Relaxed crystal structures

La2ZrO5 (Pnma), relaxed in PBEsol:
{"group": "Pnma", "cell": {"a": 7.695, "b": 3.877, "c": 16.408}, "sites": [["La", "4c", 0.1172, 0.25, 0.0831], ["La", "4c", 0.1309, 0.25, 0.744], ["Zr", "4c", 0.1248, 0.25, 0.4292], ["O", "4c", 0.2917, 0.25, 0.3324], ["O", "4c", 0.3536, 0.25, 0.4987], ["O", "4c", 0.3897, 0.25, 0.6734], ["O", "4c", 0.4033, 0.25, 0.9691], ["O", "4c", 0.415, 0.25, 0.1527]]}

La2ZrO5 (Pnma), relaxed in PBEsol:
{"group": "Pnma", "cell": {"a": 11.123, "b": 3.919, "c": 11.832}, "sites": [["La", "4c", 0.1123, 0.25, 0.2237], ["La", "4c", 0.1317, 0.25, 0.5633], ["Zr", "4c", 0.1769, 0.25, 0.8838], ["O", "4c", 0.0084, 0.25, 0.8397], ["O", "4c", 0.2308, 0.25, 0.0486], ["O", "4c", 0.2608, 0.25, 0.3874], ["O", "4c", 0.2615, 0.25, 0.7328], ["O", "4c", 0.4964, 0.25, 0.1016]]}

La3BiO6 (P21/m), relaxed in r2SCAN:
{"group": "P2_1/m", "cell": {"a": 13.679, "b": 3.895, "c": 6.165, "beta": 89.23}, "sites": [["Bi", "2e", 0.047, 0.75, 0.264], ["La", "2e", 0.2912, 0.25, 0.2489], ["La", "2e", 0.545, 0.75, 0.2482], ["La", "2e", 0.7939, 0.25, 0.2299], ["O", "2e", 0.0297, 0.75, 0.6308], ["O", "2e", 0.2945, 0.25, 0.6375], ["O", "2e", 0.5391, 0.75, 0.6514], ["O", "2e", 0.8034, 0.25, 0.6316], ["O", "2e", 0.151, 0.25, 0.9941], ["O", "2e", 0.6333, 0.25, -0.0052]]}
